Relaxed structures from a DFT study of an O vacancy near the interface of monoclinic HfO2(001) on amorphous SiO2

They can include metastable forms and reference structures, such as a clean host or a free molecule. Learned potentials proposed many of the starting structures, and made any amorphous part.

A periodic cell (Hf50O177Si39, charge -1, net moment 1 μB), relaxed in HSE06:
266
Lattice="11.4649 0 0 0.1224 11.5557 0 0 0 26.6217" pbc="T T T"
O 10.507 1.838 0.115
O 0.54 4.088 0.069
O 2.873 8.635 0.095
O 7.947 8.841 0.128
O 3.461 11.326 0.074
O 1.156 6.74 0.185
O 6.186 4.158 0.317
O 2.788 2.303 0.514
O 9.651 5.306 0.54
O 0.585 9.323 0.471
O 7.455 0.27 0.629
Hf 5.687 11.409 0.713
O 5.437 7.03 0.812
Hf 3.523 6.789 1.007
Hf 10.011 9.025 0.988
Hf 0.793 2.239 1.238
Hf 7.776 4.5 1.273
Hf 9.125 0.798 1.419
Hf 4.753 3.202 1.406
Hf 2.407 10.105 1.544
Hf 0.161 5.608 1.61
Hf 6.822 7.998 1.714
O 1.202 0.325 1.766
O 8.332 2.697 1.828
O 3.646 4.891 1.764
O 5.876 9.748 1.914
O 10.647 7.367 2.018
O 5.494 1.454 2.368
O 10.118 10.701 2.397
O 7.772 6.178 2.485
O 0.921 3.782 2.555
O 3.315 8.399 2.569
O 10.835 1.743 2.747
O 8.634 8.671 2.74
O 6.321 4.027 2.836
O 1.751 6.291 2.772
O 3.861 10.992 2.754
O 3.571 2.858 3.24
O 1.185 9.725 3.181
O 8.149 0.566 3.294
O 10.372 5.144 3.263
O 5.905 7.59 3.518
Hf 7.154 2.298 3.702
Hf 2.638 4.631 3.701
Hf 9.53 6.994 3.739
Hf 0.358 11.535 3.654
Hf 4.809 9.362 3.765
Hf 3.978 1.051 4.034
Hf 8.666 10.307 4.114
Hf 10.875 3.347 4.162
Hf 6.327 5.705 4.198
Hf 1.815 8.013 4.183
O 1.941 0.815 4.389
O 8.87 3.045 4.512
O 4.347 5.374 4.486
O 6.668 10.023 4.477
O 11.29 7.627 4.577
O 5.869 1.327 5.04
O 10.554 10.558 5.048
O 1.314 3.614 5.105
O 8.245 5.937 5.13
O 3.737 8.149 5.179
O 11.155 1.469 5.343
O 4.401 10.732 5.347
O 6.624 3.775 5.393
O 2.075 6.018 5.383
O 9.007 8.377 5.392
O 3.6 2.022 5.919
O 8.285 11.312 5.928
O 10.51 4.377 5.963
O 5.982 6.569 6.08
Hf 1.596 1.73 6.274
Hf 8.495 4.059 6.348
Hf 10.934 8.62 6.349
Hf 6.276 10.953 6.302
Hf 3.916 6.377 6.377
Hf 3.001 9.604 6.621
Hf 9.909 0.418 6.702
Hf 5.322 2.755 6.715
Hf 0.791 5.052 6.776
Hf 7.726 7.347 6.796
O 2.075 11.4 6.988
O 8.983 2.241 7.141
O 4.365 4.522 7.143
O 6.747 9.118 7.109
O 11.323 6.843 7.228
O 10.873 10.282 7.63
O 6.224 1.062 7.658
O 1.655 3.341 7.713
O 8.585 5.648 7.78
O 3.997 7.959 7.79
O 4.825 10.526 7.926
O 0.11 1.28 7.954
O 7.028 3.628 7.994
O 2.438 5.901 8.029
O 9.369 8.178 8.063
O 1.895 9.239 8.396
O 8.829 0.079 8.519
O 4.288 2.423 8.543
O 11.159 4.694 8.618
O 6.679 7.035 8.688
Hf 1.089 11.085 8.845
Hf 7.912 1.869 8.893
Hf 5.658 8.81 8.912
Hf 3.33 4.197 8.956
Hf 10.239 6.5 9.065
Hf 4.716 0.578 9.264
Hf 9.368 9.828 9.347
Hf 0.162 2.882 9.364
Hf 7.103 5.208 9.427
Hf 2.487 7.555 9.406
O 2.711 0.229 9.639
O 7.392 9.527 9.737
O 9.642 2.427 9.879
O 5.099 4.892 9.856
O 0.528 7.09 9.919
O 11.247 10.123 10.191
O 6.592 0.834 10.251
O 2.022 3.167 10.301
O 8.961 5.374 10.406
O 4.419 7.731 10.388
O 0.472 0.978 10.539
O 7.338 3.285 10.527
O 5.14 10.222 10.506
O 2.829 5.592 10.618
O 9.695 7.9 10.747
O 2.11 8.856 11.044
O 4.32 1.602 11.064
O 8.969 10.943 11.142
O 11.257 3.863 11.254
Hf 2.327 1.199 11.501
O 6.713 6.119 11.52
Hf 9.219 3.622 11.578
Hf 4.707 5.933 11.601
Hf 7.063 10.444 11.596
Hf 0.116 8.255 11.687
Hf 6.128 2.193 11.779
Hf 10.757 11.531 11.814
Hf 3.843 9.462 11.873
Hf 1.561 4.585 12.007
O 3.012 11.132 12.34
Hf 8.416 7.025 12.375
O 7.533 8.753 12.389
O 5.006 3.847 12.477
O 1.467 6.898 12.553
O 11.035 9.842 12.703
O 9.633 1.639 12.797
O 2.539 2.882 12.835
O 7.196 0.667 12.876
O 7.613 3.067 13.034
O 3.997 7.727 12.999
O 0.683 0.652 13.149
O 9.362 4.933 13.088
O 5.45 10.5 13.078
O 3.287 5.4 13.249
O 10.487 7.072 13.18
Si 3.995 3.098 13.525
O 4.774 1.594 13.601
Si 8.243 1.699 13.634
O 0.494 4.795 13.643
Si 2.713 6.887 13.573
Si 10.599 5.581 13.926
Si 5.026 0.045 14.222
O 1.598 9.812 14.266
O 8.073 6.912 14.367
Si 0.813 11.268 14.45
O 3.894 3.527 15.036
O 2.295 7.392 15.059
O 10.776 11.005 15.055
O 3.917 11.053 15.071
O 8.188 1.677 15.26
O 6.127 0.24 15.379
O 10.423 5.367 15.531
Si 1.61 8.786 15.529
O 8.962 9.09 15.569
O 1.495 0.388 15.71
Si 8.228 7.641 15.771
O 11.532 8.637 15.963
Si 10.35 9.76 16.007
Si 6.88 1.38 16.218
Si 2.886 11.113 16.291
O 5.987 2.732 16.429
O 6.776 7.843 16.431
Si 4.595 3.577 16.472
O 2.454 9.583 16.672
O 4.767 5.148 16.786
O 9.031 6.866 16.979
Si 10.261 5.829 17.064
O 3.514 2.956 17.488
O 10.231 10.317 17.503
O 3.388 0.311 17.564
O 0.154 6.55 17.57
O 7.2 0.775 17.683
O 4.574 7.702 17.656
Si 6.082 8.311 17.791
Si 4.198 6.144 17.933
O 6.314 9.898 17.878
O 2.62 5.992 18.133
O 10.024 4.665 18.212
Si 3.064 1.687 18.357
O 1.492 1.718 18.692
Si 7.029 11.087 18.706
Si 1.198 6.365 18.777
Si 10.061 10.59 19.067
O 6.642 7.7 19.198
O 4.97 5.664 19.265
O 10.736 0.381 19.438
O 8.465 10.698 19.367
O 1.321 7.718 19.629
O 3.97 1.734 19.675
Si 10.707 4.378 19.686
O 0.649 5.18 19.728
Si 0.381 1.47 19.846
O 10.746 9.394 19.921
O 5.952 11.405 19.863
O 11.016 2.835 19.999
Si 6.129 6.44 20.068
O 7.371 5.463 20.329
O 1.82 10.127 20.446
Si 0.725 8.923 20.496
Si 4.817 0.802 20.675
O 9.782 4.865 20.921
O 1.184 0.999 21.192
O 5.823 1.742 21.501
O 5.45 6.835 21.492
O 3.802 11.554 21.539
Si 8.321 5.023 21.559
Si 2.199 11.238 21.578
O 5.216 4.215 22.002
O 0.547 8.488 22.047
O 7.74 3.604 22.147
Si 6.238 3.016 22.38
Si 5.031 5.717 22.589
O 8.298 6.203 22.688
O 1.723 10.607 23.01
O 3.547 5.854 23.142
Si 0.751 9.336 23.409
O 6.059 2.473 23.9
O 6.017 5.848 23.858
Si 7.41 6.617 24.001
O 10.786 9.824 23.951
O 10.139 0.704 24.341
O 7.129 8.175 24.27
O 11.241 2.989 24.432
O 1.721 4.668 24.377
O 8.29 10.407 24.503
O 3.535 1.449 24.591
Si 3.223 5.183 24.595
O 1.351 8.406 24.58
O 10.725 5.502 24.771
Si 9.814 10.769 24.812
Si 4.814 2.438 24.913
O 4.163 3.902 24.929
Si 0.343 4.36 25.087
Si 11.102 1.614 25.221
O 8.167 6.022 25.302
Si 7.285 9.418 25.321
O 1.139 1.075 25.665
O 5.955 10.202 25.734
O 3.445 6.211 25.756
Si 9.701 6.215 25.793
Si 2.772 1.103 25.984
O 10.138 7.727 26.011
Si 1.381 8.218 26.183
O 5.218 1.838 26.377
O 9.973 10.768 26.424

A periodic cell (Hf50O177Si39, charge -2), relaxed in HSE06:
266
Lattice="11.4649 0 0 0.1224 11.5557 0 0 0 26.6217" pbc="T T T"
O 10.515 1.826 0.123
O 0.544 4.075 0.076
O 2.867 8.607 0.084
O 7.949 8.839 0.142
O 3.467 11.312 0.051
O 1.127 6.723 0.151
O 6.209 4.151 0.317
O 0.579 9.321 0.414
O 2.788 2.291 0.508
O 9.654 5.299 0.539
O 7.456 0.271 0.633
Hf 5.686 11.403 0.733
O 5.433 7.03 0.83
Hf 3.517 6.781 1.034
Hf 10.023 9.019 0.996
Hf 0.798 2.22 1.255
Hf 7.789 4.498 1.289
Hf 9.127 0.789 1.433
Hf 4.774 3.197 1.413
Hf 2.409 10.085 1.525
Hf 0.176 5.603 1.617
Hf 6.817 7.999 1.741
O 1.211 0.31 1.755
O 8.351 2.696 1.84
O 3.671 4.875 1.758
O 5.877 9.752 1.923
O 10.65 7.356 2.013
O 5.507 1.446 2.368
O 10.105 10.69 2.394
O 7.78 6.174 2.495
O 0.927 3.769 2.56
O 3.327 8.401 2.56
O 1.793 6.282 2.721
O 3.85 11.007 2.731
O 10.851 1.714 2.763
O 6.329 4.021 2.841
O 8.64 8.659 2.752
O 1.12 9.671 3.069
O 3.586 2.853 3.237
O 8.145 0.562 3.297
O 10.39 5.139 3.271
O 5.908 7.587 3.53
Hf 7.16 2.297 3.712
Hf 2.648 4.627 3.695
Hf 0.401 11.47 3.663
Hf 9.549 6.993 3.751
Hf 4.771 9.366 3.784
Hf 3.983 1.045 4.033
Hf 8.66 10.302 4.12
Hf 10.886 3.325 4.164
Hf 6.326 5.713 4.212
Hf 1.847 8.05 4.217
O 1.946 0.838 4.377
O 8.877 3.038 4.519
O 4.355 5.359 4.488
O 6.667 10.019 4.491
O 11.311 7.637 4.576
O 5.872 1.335 5.043
O 10.542 10.563 5.046
O 1.316 3.601 5.104
O 8.26 5.935 5.135
O 3.824 8.107 5.18
O 2.073 5.984 5.35
O 11.161 1.471 5.362
O 6.634 3.774 5.399
O 9.026 8.375 5.402
O 4.412 10.761 5.357
O 3.603 2.03 5.919
O 8.285 11.328 5.929
O 10.515 4.371 5.963
O 5.995 6.56 6.096
Hf 1.599 1.732 6.272
Hf 8.501 4.064 6.347
Hf 10.991 8.625 6.346
Hf 6.278 10.957 6.304
Hf 3.891 6.405 6.373
Hf 2.97 9.596 6.553
Hf 9.91 0.422 6.696
Hf 5.318 2.768 6.712
Hf 0.794 5.05 6.763
Hf 7.737 7.353 6.794
O 2.073 11.407 6.993
O 6.763 9.122 7.119
O 8.99 2.249 7.152
O 4.361 4.53 7.15
O 11.309 6.83 7.227
O 10.868 10.295 7.63
O 6.229 1.083 7.662
O 1.656 3.344 7.715
O 8.589 5.651 7.786
O 4.004 7.972 7.812
O 4.854 10.541 7.935
O 0.11 1.284 7.966
O 7.03 3.638 7.999
O 2.419 5.905 8.026
O 9.373 8.179 8.081
O 1.852 9.229 8.367
O 8.821 0.083 8.521
O 4.283 2.427 8.547
O 11.154 4.69 8.62
O 6.686 7.043 8.698
Hf 1.095 11.081 8.834
Hf 7.911 1.874 8.888
Hf 3.328 4.206 8.945
Hf 5.657 8.817 8.902
Hf 10.24 6.5 9.059
Hf 4.721 0.582 9.257
Hf 9.365 9.834 9.337
Hf 0.162 2.882 9.359
Hf 7.103 5.215 9.418
Hf 2.481 7.571 9.377
O 2.716 0.222 9.648
O 7.396 9.527 9.751
O 9.642 2.426 9.891
O 5.1 4.899 9.859
O 0.525 7.097 9.917
O 11.24 10.123 10.192
O 6.593 0.837 10.255
O 2.02 3.167 10.304
O 8.956 5.379 10.413
O 4.413 7.735 10.397
O 0.476 0.98 10.543
O 7.337 3.29 10.529
O 5.142 10.225 10.511
O 2.824 5.593 10.612
O 9.693 7.899 10.764
O 2.106 8.877 11.024
O 4.322 1.605 11.07
O 8.968 10.95 11.149
O 11.256 3.873 11.258
Hf 2.33 1.201 11.494
O 6.71 6.132 11.53
Hf 9.219 3.631 11.573
Hf 4.704 5.949 11.585
Hf 7.064 10.444 11.595
Hf 0.114 8.268 11.674
Hf 6.13 2.199 11.774
Hf 10.756 11.539 11.807
Hf 3.834 9.47 11.863
Hf 1.564 4.589 11.994
Hf 8.419 7.031 12.367
O 7.541 8.761 12.407
O 3.012 11.141 12.356
O 5.006 3.849 12.48
O 1.465 6.92 12.546
O 11.048 9.856 12.707
O 9.634 1.642 12.805
O 2.536 2.888 12.836
O 7.191 0.674 12.881
O 7.613 3.075 13.037
O 3.987 7.755 13.012
O 9.37 4.938 13.091
O 5.45 10.501 13.081
O 0.678 0.661 13.154
O 3.288 5.417 13.239
O 10.489 7.084 13.193
Si 3.993 3.099 13.519
O 4.768 1.596 13.611
Si 8.24 1.705 13.631
O 0.507 4.813 13.643
Si 2.708 6.9 13.566
Si 10.607 5.59 13.921
Si 5.02 0.045 14.218
O 1.594 9.809 14.271
O 8.07 6.908 14.372
Si 0.803 11.263 14.441
O 3.891 3.54 15.03
O 2.283 7.387 15.061
O 10.767 11.004 15.056
O 3.915 11.052 15.077
O 8.181 1.682 15.261
O 6.12 0.238 15.382
O 10.428 5.365 15.53
Si 1.603 8.782 15.529
O 8.953 9.091 15.582
O 1.484 0.38 15.71
Si 8.225 7.636 15.771
O 11.526 8.639 15.971
Si 10.344 9.762 16.008
Si 6.873 1.38 16.213
Si 2.876 11.108 16.287
O 5.976 2.729 16.433
O 6.774 7.835 16.442
Si 4.586 3.576 16.466
O 2.449 9.577 16.674
O 4.763 5.144 16.795
O 9.03 6.862 16.982
Si 10.261 5.827 17.059
O 3.499 2.952 17.475
O 10.226 10.33 17.502
O 3.372 0.304 17.566
O 0.151 6.55 17.571
O 7.196 0.777 17.681
O 4.568 7.701 17.659
Si 6.077 8.311 17.794
Si 4.194 6.143 17.936
O 6.307 9.898 17.877
O 2.615 5.99 18.138
O 10.025 4.663 18.21
Si 3.053 1.685 18.35
O 1.482 1.72 18.691
Si 7.022 11.09 18.702
Si 1.194 6.368 18.777
Si 10.053 10.596 19.065
O 6.628 7.707 19.208
O 4.962 5.668 19.271
O 10.724 0.388 19.446
O 8.457 10.7 19.366
O 1.319 7.726 19.622
O 3.962 1.739 19.666
Si 10.702 4.384 19.687
O 0.643 5.188 19.733
Si 0.375 1.474 19.849
O 10.741 9.397 19.912
O 5.945 11.411 19.858
O 11.013 2.841 20.002
Si 6.118 6.444 20.077
O 7.363 5.469 20.329
O 1.813 10.136 20.436
Si 0.721 8.93 20.489
Si 4.811 0.811 20.668
O 9.772 4.87 20.917
O 1.18 1.003 21.192
O 3.675 0.003 21.529
O 5.817 1.753 21.488
O 5.438 6.838 21.499
Si 8.312 5.03 21.561
Si 2.196 11.241 21.575
O 5.21 4.22 22.002
O 0.54 8.493 22.035
O 7.733 3.609 22.143
Si 6.23 3.02 22.382
Si 5.024 5.72 22.601
O 8.292 6.212 22.683
O 1.726 10.602 23.001
O 3.542 5.858 23.155
Si 0.752 9.331 23.406
O 6.056 2.466 23.893
O 6.02 5.845 23.859
O 10.793 9.825 23.95
Si 7.412 6.617 24.011
O 10.137 0.7 24.344
O 7.127 8.171 24.283
O 11.242 2.981 24.439
O 1.721 4.656 24.378
O 8.295 10.393 24.503
O 3.536 1.448 24.585
Si 3.219 5.178 24.608
O 1.364 8.386 24.552
O 10.725 5.491 24.771
Si 9.815 10.764 24.819
Si 4.814 2.433 24.916
O 4.172 3.901 24.915
Si 0.344 4.351 25.098
Si 11.105 1.605 25.229
O 8.173 6.005 25.294
Si 7.289 9.416 25.339
O 1.142 1.055 25.648
O 5.959 10.202 25.738
O 3.441 6.196 25.772
Si 9.704 6.209 25.796
Si 2.772 1.093 25.98
O 10.123 7.726 25.999
Si 1.378 8.198 26.161
O 5.223 1.838 26.375
O 9.971 10.765 26.426

A periodic cell (Hf50O177Si39, charge -2), relaxed in HSE06:
266
Lattice="11.4649 0 0 0.1224 11.5557 0 0 0 26.6217" pbc="T T T"
O 10.551 1.787 0.139
O 0.564 4.046 0.082
O 2.906 8.598 0.09
O 7.978 8.79 0.127
O 3.502 11.293 0.081
O 1.183 6.697 0.194
O 6.232 4.12 0.325
O 2.821 2.267 0.516
O 9.666 5.273 0.53
O 0.624 9.278 0.521
O 7.497 0.221 0.639
Hf 5.728 11.375 0.744
O 5.478 6.983 0.799
Hf 3.567 6.745 1.007
Hf 10.039 8.976 1.019
Hf 0.831 2.188 1.26
Hf 7.814 4.444 1.298
Hf 4.796 3.162 1.423
Hf 9.163 0.739 1.455
Hf 0.167 5.558 1.621
Hf 2.463 10.07 1.551
Hf 6.865 7.94 1.717
O 1.253 0.283 1.79
O 8.375 2.64 1.838
O 3.671 4.843 1.757
O 5.924 9.696 1.911
O 10.681 7.324 2.037
O 5.526 1.406 2.365
O 10.183 10.637 2.428
O 7.793 6.126 2.494
O 3.364 8.347 2.541
O 0.944 3.734 2.565
O 8.666 8.623 2.746
O 10.869 1.69 2.764
O 6.353 3.964 2.84
O 1.768 6.231 2.767
O 3.923 10.943 2.756
O 8.191 0.503 3.305
O 3.59 2.804 3.251
O 10.397 5.1 3.274
O 1.313 9.705 3.255
O 5.934 7.547 3.513
Hf 7.19 2.235 3.718
Hf 2.647 4.568 3.71
Hf 0.384 11.501 3.697
Hf 9.566 6.97 3.797
Hf 4.883 9.319 3.77
Hf 3.989 0.998 4.072
Hf 1.833 7.923 4.118
Hf 10.891 3.298 4.193
Hf 6.373 5.656 4.208
Hf 8.729 10.233 4.181
O 1.969 0.74 4.441
O 4.369 5.332 4.448
O 8.884 2.997 4.525
O 6.703 9.985 4.478
O 11.325 7.593 4.584
O 5.882 1.291 5.039
O 1.338 3.566 5.12
O 8.278 5.901 5.135
O 3.671 8.175 5.127
O 10.628 10.516 5.086
O 4.406 10.681 5.328
O 11.18 1.429 5.356
O 6.639 3.741 5.393
O 2.078 5.998 5.363
O 9.021 8.363 5.4
O 8.317 11.296 5.929
O 3.613 1.945 5.963
O 10.516 4.311 5.972
O 6 6.542 6.05
Hf 1.594 1.651 6.349
Hf 3.943 6.305 6.324
Hf 6.306 10.946 6.306
Hf 8.497 4.037 6.375
Hf 11.199 8.625 6.414
Hf 5.336 2.726 6.731
Hf 3.045 9.577 6.743
Hf 9.938 0.395 6.778
Hf 0.785 5.002 6.797
Hf 7.755 7.368 6.825
O 4.362 4.489 7.125
O 6.737 9.111 7.113
O 2.08 11.305 7.064
O 8.999 2.243 7.186
O 11.235 6.736 7.193
O 6.243 1.067 7.656
O 1.668 3.292 7.718
O 4.026 7.86 7.675
O 10.769 10.259 7.68
O 8.551 5.621 7.792
O 1.307 8.797 7.867
O 4.878 10.577 7.875
O 0.123 1.229 7.957
O 7.003 3.621 7.997
O 2.431 5.867 7.978
O 9.3 8.115 8.144
O 8.749 0.08 8.526
O 4.314 2.429 8.569
O 11.172 4.633 8.648
O 6.606 7.041 8.686
Hf 7.884 1.872 8.913
Hf 3.311 4.187 8.947
Hf 5.526 8.829 8.91
Hf 1.264 10.702 8.937
Hf 10.245 6.473 9.081
Hf 2.418 7.655 9.211
Hf 4.683 0.577 9.291
Hf 9.262 9.816 9.34
Hf 0.155 2.769 9.357
Hf 7.074 5.236 9.419
O 2.701 0.295 9.658
O 5.066 4.902 9.849
O 7.272 9.537 9.758
O 9.623 2.39 9.927
O 0.498 7.091 9.983
O 11.1 10.103 10.218
O 6.544 0.859 10.272
O 2.028 3.098 10.281
O 8.952 5.373 10.398
O 4.263 7.726 10.372
O 7.322 3.305 10.533
O 1.933 9.269 10.542
O 5.032 10.229 10.532
O 0.451 0.947 10.58
O 2.766 5.541 10.592
O 9.617 7.932 10.759
O 4.293 1.602 11.122
O 8.879 10.979 11.154
O 11.271 3.77 11.302
Hf 2.283 1.175 11.517
O 6.684 6.161 11.487
Hf 9.222 3.653 11.584
Hf 4.661 5.996 11.566
Hf 11.515 8.457 11.61
Hf 6.971 10.467 11.609
Hf 10.542 0.068 11.808
Hf 6.094 2.25 11.776
Hf 3.632 9.412 11.783
Hf 1.608 4.487 11.915
Hf 8.384 7.092 12.333
O 7.506 8.8 12.429
O 2.919 11.094 12.369
O 4.929 3.888 12.507
O 1.807 7.854 12.553
O 10.997 9.979 12.743
O 9.581 1.7 12.835
O 7.138 0.747 12.888
O 2.503 2.88 12.881
O 7.585 3.157 13.046
O 9.458 5.012 13.047
O 4.249 7.809 13.025
O 3.165 5.616 13.121
O 10.483 7.257 13.147
O 5.389 10.547 13.064
O 0.612 0.75 13.194
O 0.638 5.272 13.421
Si 8.181 1.774 13.646
Si 3.969 3.083 13.551
Si 2.834 7.144 13.56
O 4.742 1.619 13.669
Si 10.65 5.773 13.841
Si 4.991 0.046 14.233
O 8.088 6.904 14.347
O 1.56 9.952 14.35
Si 0.752 11.378 14.498
O 3.838 3.634 15.025
O 2.399 7.527 15.086
O 3.879 11.093 15.103
O 10.74 11.065 15.152
O 8.127 1.741 15.274
O 6.107 0.231 15.39
O 10.564 5.43 15.443
Si 1.607 8.871 15.548
O 8.955 9.085 15.58
O 1.466 0.517 15.747
Si 8.231 7.627 15.747
O 11.525 8.642 15.946
Si 10.339 9.759 16.025
Si 6.826 1.398 16.217
Si 2.836 11.194 16.306
O 5.907 2.736 16.421
O 6.791 7.822 16.443
Si 4.548 3.628 16.462
O 2.386 9.681 16.735
O 4.768 5.189 16.791
O 9.039 6.807 16.923
Si 10.309 5.825 16.987
O 3.464 3.028 17.492
O 3.385 0.379 17.571
O 0.147 6.586 17.566
O 10.208 10.24 17.551
O 7.169 0.813 17.689
O 4.578 7.745 17.656
Si 6.097 8.326 17.785
Si 4.189 6.191 17.924
O 6.349 9.908 17.865
O 10.083 4.63 18.117
O 2.611 6.043 18.118
Si 3.055 1.746 18.365
O 1.488 1.755 18.72
Si 7.018 11.115 18.702
Si 1.188 6.388 18.767
Si 10.043 10.589 19.094
O 6.637 7.718 19.206
O 4.934 5.706 19.27
O 10.738 0.383 19.419
O 8.449 10.748 19.389
Si 10.71 4.375 19.622
O 1.286 7.728 19.641
O 3.974 1.794 19.678
O 0.654 5.175 19.693
O 5.913 11.412 19.84
Si 0.367 1.478 19.851
O 10.991 2.838 19.994
O 10.715 9.417 19.996
Si 6.112 6.455 20.065
O 7.338 5.451 20.3
Si 0.707 8.928 20.522
O 1.802 10.132 20.458
Si 4.802 0.826 20.661
O 9.761 4.89 20.829
O 1.152 1.001 21.207
O 3.657 0.027 21.521
O 5.832 1.733 21.496
Si 8.316 5.021 21.51
O 5.455 6.835 21.503
Si 2.182 11.246 21.584
O 5.237 4.205 21.999
O 7.759 3.597 22.112
O 0.571 8.471 22.07
Si 6.26 3.005 22.373
Si 5.05 5.705 22.593
O 8.306 6.199 22.642
O 1.729 10.604 23.02
O 3.565 5.825 23.146
Si 0.771 9.322 23.432
O 6.095 2.456 23.892
O 6.047 5.835 23.853
Si 7.443 6.606 23.977
O 10.799 9.797 23.962
O 7.157 8.161 24.258
O 10.164 0.671 24.367
O 11.268 2.948 24.45
O 1.755 4.613 24.386
O 8.313 10.386 24.525
O 3.576 1.417 24.596
Si 3.252 5.145 24.599
O 1.37 8.398 24.603
O 10.769 5.468 24.774
Si 9.836 10.738 24.84
Si 4.856 2.408 24.918
O 4.205 3.873 24.923
Si 0.376 4.318 25.102
Si 11.138 1.573 25.243
O 8.218 6.004 25.256
Si 7.309 9.388 25.334
O 1.179 1.028 25.664
O 3.472 6.181 25.749
O 5.98 10.169 25.747
Si 9.737 6.187 25.787
Si 2.812 1.068 25.99
O 10.183 7.693 26.021
Si 1.406 8.18 26.207
O 5.261 1.808 26.378
O 10.011 10.721 26.448
